Relaxed structures from a DFT study of an O vacancy holding one H in amorphous In-Sn-Zn oxide (In:Sn:Zn = 1:1:1)

They can include metastable forms and reference structures, such as a clean host or a free molecule. Learned potentials proposed many of the starting structures, and made any amorphous part.

A periodic cell (HIn20O89Sn20Zn20, charge +1), relaxed in r2SCAN:
150
Lattice="12.3666 0 0 0 12.3666 0 0 0 12.3666" pbc="T T T"
O 1.025 6.96 0.13
O 5.669 10.013 0.077
O 3.214 5.204 0.173
Zn 0.837 9.152 0.177
O 2.744 1.883 0.352
O 0.696 4.064 0.443
O 6.137 4.495 0.474
O 4.253 7.838 0.51
O 9.578 0.191 0.632
In 4.435 3.356 0.601
Zn 9.239 5.066 0.879
O 11.573 10.083 0.893
O 8.808 9.305 0.966
O 0.382 0.956 1.233
O 10.623 3.808 1.249
O 10.798 6.644 1.178
Zn 7.252 10.404 1.249
Sn 7.901 1.34 1.284
O 5.889 1.786 1.345
Sn 2.73 6.767 1.354
O 4.045 11.6 1.442
Zn 7.532 7.696 1.59
Sn 2.087 12.143 1.623
O 2.124 8.724 1.736
Sn 1.509 2.636 1.865
In 4.425 9.455 1.861
Sn 12.064 5.276 2.008
O 7.95 5.819 2.023
In 11.322 11.98 2.061
In 10.427 8.727 2.218
Zn 6.814 4.196 2.258
O 3.213 3.581 2.374
O 7.368 12.049 2.39
Zn 5.292 0.374 2.452
O 8.277 2.809 2.571
O 6.4 9.104 2.631
O 1.479 5.837 2.727
O 0.925 11.063 2.845
O 3.917 6.611 3.007
O 2.303 1.135 3.106
O 0.122 3.443 3.078
In 10.287 2.997 3.228
O 10.272 10.648 3.341
O 10.403 0.931 3.429
O 8.803 8.009 3.474
Zn 9.028 6.117 3.629
O 12.056 8.391 3.599
Sn 1.542 9.236 3.593
O 5.464 4.001 3.714
O 10.908 5.48 3.715
O 3.514 9.832 3.721
Sn 3.317 4.859 3.88
In 8.742 12.004 4.087
O 5.026 0.364 4.326
O 6.305 6.955 4.473
Sn 7.183 8.735 4.555
H 0.837 11.266 4.736
Zn 3.023 0.998 4.835
Zn 5.43 2.197 4.862
O 8.302 4.95 4.929
Zn 11.321 7.016 4.947
In 4.28 7.696 4.885
Zn 11.207 9.935 4.897
O 2.183 7.91 5.028
O 2.05 3.929 5.126
Zn 0.146 4.225 5.075
Zn 4.536 10.956 5.071
O 8.116 10.363 5.177
O 10.833 3.135 5.32
Sn 6.287 5.116 5.25
O 0.814 10.446 5.276
O 4.253 5.613 5.537
O 5.43 9.329 5.512
O 8.973 0.958 5.701
Sn 11.075 0.944 5.779
O 10.492 8.432 5.897
O 6.483 3.229 6.034
O 3.882 2.108 6.149
O 12.344 5.91 6.176
O 3.144 11.862 6.263
In 9.389 4.12 6.431
O 10.665 11.081 6.474
O 7.704 8.224 6.683
Sn 9.168 9.614 6.838
In 1.465 7.484 6.858
In 2.627 3.57 7.149
O 6.717 5.516 7.243
In 1.517 11.018 7.194
Zn 8.486 1.066 7.607
O 0.433 3.553 7.729
O 2.151 5.682 7.739
In 4.157 0.667 7.82
O 4.631 7.546 7.791
O 10.58 1.171 7.885
O 8.386 3.087 7.907
O 2.359 9.241 7.872
O 8.322 11.232 7.871
Sn 6.339 3.614 7.985
O 10.286 5.014 8.108
Sn 6.642 7.331 8.121
O 4.436 4.254 8.223
Sn 12.243 5.425 8.248
O 5.279 11.254 8.229
Zn 4.392 9.532 8.266
O 0.107 7.424 8.422
O 5.848 1.729 8.522
O 2.536 1.873 8.472
In 10.555 11.496 8.593
O 0.374 11.956 8.573
O 9.994 9.395 8.708
In 12.221 1.957 8.894
Sn 3.773 5.969 8.942
O 7.994 6.649 9.396
O 6.491 9.026 9.445
Sn 7.008 11.216 9.408
O 8.087 0.734 9.591
Zn 11.563 8.625 9.561
In 9.246 4.071 9.678
O 7.013 3.821 9.941
Zn 2.14 8.71 9.854
O 2.384 4.039 10.115
O 2.984 0.043 10.228
O 5.325 6.516 10.167
O 2.535 6.864 10.196
O 3.92 9.482 10.342
O 10.599 2.621 10.408
O 12.107 5.371 10.37
In 8.503 8.366 10.428
Sn 6.488 1.798 10.51
Sn 2.732 2.078 10.531
O 0.612 9.599 10.551
O 10.945 11.864 10.636
In 0.842 11.776 10.677
O 0.717 1.619 10.751
O 8.252 10.429 10.815
O 5.943 12.234 10.86
Zn 9.559 1.004 11.019
O 4.677 2.521 11.005
O 10.443 8.315 11.142
Sn 1.588 5.386 11.316
In 6.925 5.524 11.252
Sn 5.327 8.326 11.25
O 9.15 5.324 11.356
In 4.157 11.331 11.55
Zn 10.923 6.499 11.551
O 7.998 2.109 11.831
Zn 11.646 3.019 11.952
O 7.089 7.552 11.973
In 9.989 10.49 11.962
O 1.934 11.035 12.335

A periodic cell (HIn20O89Sn20Zn20, charge +1), relaxed in HSE06:
150
Lattice="12.3666 0 0 0 12.3666 0 0 0 12.3666" pbc="T T T"
O 1.038 6.953 0.103
O 5.656 10.001 0.079
O 3.203 5.203 0.191
Zn 0.833 9.174 0.181
O 2.728 1.902 0.352
O 0.689 4.064 0.454
O 6.115 4.49 0.48
O 4.225 7.843 0.525
O 9.57 0.19 0.621
In 4.424 3.352 0.591
Zn 9.26 5.086 0.873
O 8.812 9.294 0.938
O 11.549 10.086 0.893
O 10.812 6.633 1.169
O 0.374 0.976 1.251
Sn 7.897 1.334 1.288
O 10.625 3.81 1.273
Zn 7.258 10.388 1.258
O 5.899 1.808 1.381
Sn 2.702 6.761 1.359
O 4.023 11.605 1.418
Zn 7.517 7.674 1.616
Sn 2.068 12.154 1.611
O 2.099 8.709 1.746
In 4.414 9.462 1.848
Sn 1.517 2.647 1.869
Sn 12.056 5.269 2.014
O 7.954 5.794 2.028
In 11.312 11.981 2.047
In 10.411 8.746 2.222
Zn 6.811 4.172 2.256
Zn 5.276 0.373 2.438
O 3.216 3.586 2.381
O 7.381 12.05 2.386
O 8.295 2.797 2.559
O 6.386 9.103 2.628
O 1.456 5.838 2.713
O 0.922 11.074 2.838
O 3.889 6.594 3.007
O 2.312 1.137 3.086
O 0.129 3.443 3.08
In 10.3 2.972 3.226
O 10.265 10.655 3.327
O 10.39 0.921 3.405
O 8.782 8.008 3.446
Zn 9.024 6.109 3.632
O 12.051 8.42 3.597
Sn 1.534 9.254 3.586
O 5.468 4.023 3.743
O 10.914 5.506 3.713
O 3.501 9.845 3.689
Sn 3.359 4.841 3.893
In 8.752 12.002 4.088
O 5.03 0.375 4.318
O 6.316 6.959 4.463
Sn 7.18 8.738 4.546
H 0.822 11.277 4.733
Zn 3.035 0.99 4.821
In 4.279 7.701 4.832
Zn 5.442 2.21 4.875
Zn 11.2 9.939 4.892
O 8.303 4.991 4.982
Zn 11.34 7.032 4.954
O 2.191 7.956 5.035
Zn 4.535 10.955 5.05
O 2.077 3.957 5.145
Zn 0.162 4.238 5.056
O 8.11 10.36 5.158
O 10.827 3.153 5.307
Sn 6.294 5.142 5.276
O 0.813 10.463 5.272
O 4.27 5.649 5.531
O 5.421 9.317 5.464
O 8.983 0.961 5.693
Sn 11.079 0.939 5.783
O 10.446 8.439 5.868
O 3.882 2.111 6.137
O 6.475 3.261 6.054
O 12.362 5.913 6.184
O 3.159 11.861 6.26
In 9.404 4.119 6.436
O 10.633 11.1 6.44
O 7.686 8.26 6.691
Sn 9.16 9.634 6.829
In 1.505 7.457 6.853
In 2.641 3.56 7.171
In 1.552 10.994 7.179
O 6.701 5.539 7.267
Zn 8.49 1.061 7.608
O 2.18 5.674 7.742
In 4.195 0.677 7.786
O 0.458 3.554 7.776
O 4.659 7.551 7.833
O 10.59 1.161 7.897
O 8.394 3.106 7.911
O 2.372 9.224 7.869
O 8.305 11.228 7.864
Sn 6.35 3.632 7.998
O 10.312 4.991 8.115
Sn 6.66 7.358 8.128
O 4.448 4.265 8.239
Sn 12.259 5.43 8.249
O 5.283 11.261 8.238
Zn 4.393 9.537 8.312
O 0.134 7.416 8.406
O 5.863 1.747 8.512
O 2.614 1.865 8.482
O 0.393 11.902 8.546
In 10.595 11.486 8.566
O 10.033 9.432 8.662
In 12.156 2.004 8.938
Sn 3.803 5.983 8.934
O 7.985 6.678 9.408
Sn 7.016 11.201 9.405
Zn 11.557 8.623 9.53
O 6.475 9.027 9.47
O 8.074 0.722 9.585
In 9.243 4.085 9.682
Zn 2.126 8.677 9.849
O 7.016 3.814 9.947
O 2.375 4.001 10.149
O 5.314 6.507 10.208
O 2.547 6.832 10.185
O 2.967 0.028 10.268
O 10.582 2.635 10.436
O 12.131 5.38 10.36
O 3.906 9.466 10.366
Sn 6.481 1.777 10.496
Sn 2.731 2.056 10.531
In 8.466 8.346 10.508
O 0.61 9.586 10.547
In 0.848 11.757 10.645
O 10.946 11.857 10.614
O 0.716 1.59 10.72
O 8.264 10.413 10.798
O 5.942 12.215 10.841
Zn 9.54 0.987 11.01
O 4.679 2.475 11.021
O 10.43 8.308 11.107
Sn 1.601 5.37 11.318
In 6.906 5.506 11.265
Sn 5.302 8.308 11.269
O 9.127 5.326 11.351
In 4.163 11.322 11.545
Zn 10.963 6.515 11.55
O 7.964 2.07 11.831
In 9.998 10.488 11.938
Zn 11.637 3.002 11.993
O 7.057 7.534 11.995
O 1.892 11.045 12.342

A periodic cell (HIn20O89Sn20Zn20, charge +1), relaxed in r2SCAN:
150
Lattice="12.3666 0 0 0 12.3666 0 0 0 12.3666" pbc="T T T"
O 5.61 9.975 0.089
O 2.721 2.188 0.235
O 3.167 5.288 0.19
O 1.025 7.074 0.199
Zn 0.84 9.154 0.193
O 1.911 10.912 0.167
O 0.659 4.164 0.421
In 4.374 3.473 0.577
O 5.981 4.755 0.586
O 9.712 0.202 0.668
O 4.323 7.762 0.657
O 8.868 9.3 0.691
O 11.565 10.061 0.895
Zn 9.159 5.183 0.982
Sn 7.983 1.198 1.219
O 10.578 3.869 1.229
O 10.734 6.645 1.16
Zn 7.24 10.069 1.248
O 0.509 0.795 1.28
O 6.022 1.971 1.405
O 4.1 11.751 1.374
Sn 2.7 6.766 1.477
Zn 5.978 6.539 1.665
Sn 1.526 2.537 1.825
In 4.356 9.54 1.92
Sn 12.06 5.294 1.969
O 2.22 8.688 1.954
Sn 2.111 11.826 1.976
In 11.333 11.938 2.106
O 7.745 5.573 2.193
In 10.322 8.72 2.159
Zn 6.828 3.776 2.266
O 7.342 11.929 2.259
Zn 5.32 0.477 2.396
O 3.215 3.525 2.39
O 8.392 2.534 2.635
O 6.266 9.064 2.631
O 1.46 5.83 2.788
O 4.195 6.335 2.823
O 0.149 3.41 3.028
O 2.366 1.107 3.089
O 0.672 11.003 3.116
In 10.364 3.01 3.16
O 10.125 10.659 3.291
O 8.824 8.008 3.527
O 12.007 8.359 3.534
O 3.218 10.454 3.49
O 10.585 0.936 3.644
Zn 8.966 6.129 3.583
O 10.89 5.419 3.69
O 5.533 3.898 3.779
Sn 1.512 9.226 3.796
Sn 3.466 4.767 3.892
In 8.563 11.911 4.021
O 5.206 0.382 4.281
Sn 7.122 8.713 4.432
O 6.293 6.916 4.612
Zn 3.081 1.071 4.796
Zn 11.209 7.107 4.866
O 2.449 7.744 4.91
Zn 11.29 10.071 4.856
Zn 5.553 2.118 4.953
Zn 0.218 4.389 4.959
O 8.405 4.937 4.966
Zn 4.492 11.016 4.966
O 2.082 3.92 5.089
O 8.037 10.31 5.204
O 10.871 3.089 5.336
Sn 6.406 5.042 5.282
O 5.337 9.357 5.297
O 8.641 0.93 5.635
O 4.351 5.414 5.611
In 4.404 7.534 5.558
Sn 10.642 1.082 5.694
O 0.79 9.695 5.702
O 10.414 8.588 5.796
O 3.08 11.914 6.016
O 6.575 3.194 6.095
O 12.27 6.007 6.101
O 11.121 11.584 6.135
O 3.934 2.105 6.169
In 9.493 4.218 6.5
In 1.299 7.737 6.682
O 7.597 8.241 6.837
Sn 9.077 9.546 6.858
In 2.687 3.616 7.1
In 1.613 10.995 7.18
O 6.802 5.518 7.315
Zn 8.297 1.122 7.591
O 2.132 5.78 7.633
O 10.603 1.349 7.726
O 0.474 3.615 7.655
O 4.673 7.523 7.742
In 4.088 0.582 7.778
O 8.468 11.267 7.796
O 8.433 3.138 7.922
O 2.467 9.149 7.864
Sn 6.338 3.632 8.021
O 10.352 5.122 8.14
O 5.472 11.221 8.124
O 4.445 4.287 8.218
Sn 12.344 5.498 8.2
Sn 6.646 7.304 8.313
O 0.151 7.475 8.41
O 10.409 9.634 8.365
Zn 4.347 9.664 8.365
In 10.711 11.65 8.414
O 5.83 1.72 8.486
O 2.545 1.957 8.5
H 2.999 11.532 8.469
O 0.44 12.13 8.542
In 12.361 1.97 8.796
Sn 3.657 5.946 8.963
Sn 7.085 11.162 9.362
O 8.085 0.719 9.524
Zn 11.567 8.677 9.518
O 8.006 6.696 9.612
O 6.423 8.999 9.595
In 9.27 4.158 9.68
Zn 2.058 8.777 9.785
O 7.039 3.787 9.967
O 2.474 4.24 10.078
O 5.28 6.511 10.102
O 2.529 6.967 10.235
O 10.595 2.682 10.319
O 12.13 5.408 10.358
O 3.841 9.531 10.398
O 2.899 0.192 10.533
Sn 6.475 1.738 10.47
Sn 2.745 2.227 10.529
O 0.582 9.724 10.541
O 8.407 10.391 10.642
O 10.976 11.993 10.552
O 0.7 1.8 10.742
In 0.874 11.879 10.788
O 5.966 12.179 10.818
Zn 9.606 1.071 10.904
O 4.738 2.582 11.005
In 8.373 8.308 10.988
O 10.443 8.292 11.019
In 6.89 5.485 11.213
Sn 1.57 5.503 11.344
Sn 5.2 8.311 11.277
O 9.123 5.305 11.439
Zn 10.887 6.498 11.517
In 4.161 11.374 11.609
O 8.008 2.006 11.792
Zn 11.685 3.157 11.804
In 10.109 10.573 11.855
O 6.844 7.407 12.158

A periodic cell (HIn20O89Sn20Zn20, charge +1), relaxed in HSE06:
150
Lattice="12.3666 0 0 0 12.3666 0 0 0 12.3666" pbc="T T T"
O 5.571 9.954 0.102
O 2.682 2.241 0.228
O 3.128 5.293 0.245
O 1.045 7.09 0.208
Zn 0.813 9.154 0.187
O 1.868 10.907 0.185
O 0.627 4.188 0.401
In 4.358 3.482 0.549
O 5.971 4.738 0.54
O 9.714 0.198 0.651
O 4.325 7.721 0.706
O 8.849 9.313 0.679
O 11.533 10.061 0.889
Zn 9.139 5.165 0.95
O 10.692 6.66 1.109
Sn 8.004 1.206 1.227
Zn 7.22 10.082 1.246
O 0.508 0.823 1.315
O 10.559 3.873 1.267
O 6.042 1.98 1.417
O 4.077 11.755 1.359
Sn 2.655 6.736 1.549
Zn 5.93 6.485 1.61
Sn 1.54 2.55 1.855
Sn 11.981 5.301 1.895
In 4.327 9.534 1.923
O 2.243 8.661 2.011
Sn 2.098 11.841 1.966
In 11.328 11.937 2.102
O 7.725 5.551 2.17
In 10.297 8.738 2.155
Zn 6.846 3.75 2.251
O 7.355 11.951 2.25
Zn 5.319 0.476 2.379
O 3.241 3.535 2.389
O 8.43 2.538 2.619
O 6.235 9.178 2.67
O 1.296 5.874 2.805
O 4.159 6.279 2.855
O 0.17 3.433 3.024
O 2.394 1.112 3.078
O 0.673 11.015 3.1
In 10.405 2.998 3.187
O 10.108 10.661 3.269
O 8.791 8.014 3.488
O 3.205 10.477 3.484
O 10.567 0.913 3.631
Zn 8.945 6.128 3.551
O 11.994 8.424 3.55
O 10.886 5.464 3.663
O 5.625 3.891 3.824
Sn 1.51 9.259 3.814
Sn 3.682 4.656 3.933
In 8.549 11.873 4.011
O 5.215 0.385 4.274
Sn 7.106 8.716 4.413
O 6.304 6.923 4.607
Zn 0.506 4.762 4.662
Zn 3.13 1.045 4.784
Zn 11.188 7.132 4.855
O 2.462 7.795 4.939
Zn 11.271 10.059 4.853
Zn 5.642 2.068 5.029
O 8.444 5.029 5.039
Zn 4.503 10.998 4.957
O 2.2 3.964 5.075
O 8.026 10.285 5.2
O 10.764 3.019 5.323
Sn 6.475 5.079 5.345
O 5.337 9.337 5.312
O 8.575 0.879 5.623
O 4.444 5.42 5.643
In 4.409 7.525 5.572
Sn 10.566 1.056 5.677
O 0.797 9.731 5.717
O 10.366 8.587 5.787
O 3.114 11.912 6.031
O 6.612 3.222 6.128
O 12.34 6.064 6.063
O 11.033 11.57 6.119
O 3.96 2.107 6.162
In 9.536 4.195 6.504
In 1.302 7.775 6.688
O 7.582 8.249 6.883
Sn 9.052 9.545 6.859
In 2.694 3.595 7.11
In 1.653 11.005 7.194
O 6.804 5.529 7.372
Zn 8.277 1.119 7.6
O 2.145 5.76 7.642
O 10.578 1.317 7.714
O 0.517 3.599 7.707
In 4.112 0.585 7.773
O 4.667 7.5 7.757
O 8.444 11.244 7.808
O 8.446 3.151 7.933
O 2.472 9.159 7.877
Sn 6.344 3.641 8.046
O 10.402 5.09 8.135
O 5.465 11.229 8.141
O 4.45 4.28 8.229
Sn 0.019 5.49 8.177
Sn 6.629 7.323 8.341
O 10.404 9.635 8.337
O 0.158 7.463 8.396
Zn 4.357 9.657 8.412
In 10.712 11.633 8.387
O 5.851 1.726 8.485
O 2.608 1.95 8.511
H 2.999 11.554 8.493
O 0.432 12.135 8.511
In 12.314 1.956 8.78
Sn 3.66 5.93 8.967
Sn 7.074 11.156 9.365
O 8.068 0.701 9.529
Zn 11.546 8.667 9.494
O 7.98 6.73 9.639
O 6.368 9.005 9.611
In 9.29 4.129 9.666
Zn 2.05 8.757 9.785
O 7.036 3.771 9.977
O 2.506 4.237 10.127
O 5.261 6.508 10.122
O 2.535 6.948 10.23
O 10.597 2.657 10.314
O 12.164 5.426 10.337
O 3.819 9.512 10.439
Sn 6.47 1.719 10.471
Sn 2.74 2.217 10.526
O 0.573 9.717 10.523
O 10.974 11.966 10.53
O 2.869 0.185 10.581
O 8.387 10.383 10.637
O 0.7 1.785 10.701
In 0.87 11.85 10.757
O 5.951 12.167 10.81
Zn 9.596 1.048 10.9
O 4.73 2.528 11.02
In 8.351 8.322 11.011
O 10.415 8.291 10.994
In 6.895 5.488 11.184
Sn 5.17 8.289 11.308
O 9.119 5.273 11.403
Sn 1.577 5.517 11.355
Zn 10.862 6.49 11.462
In 4.157 11.365 11.607
Zn 11.768 3.107 11.746
O 7.991 1.969 11.791
In 10.094 10.571 11.844
O 6.827 7.399 12.154
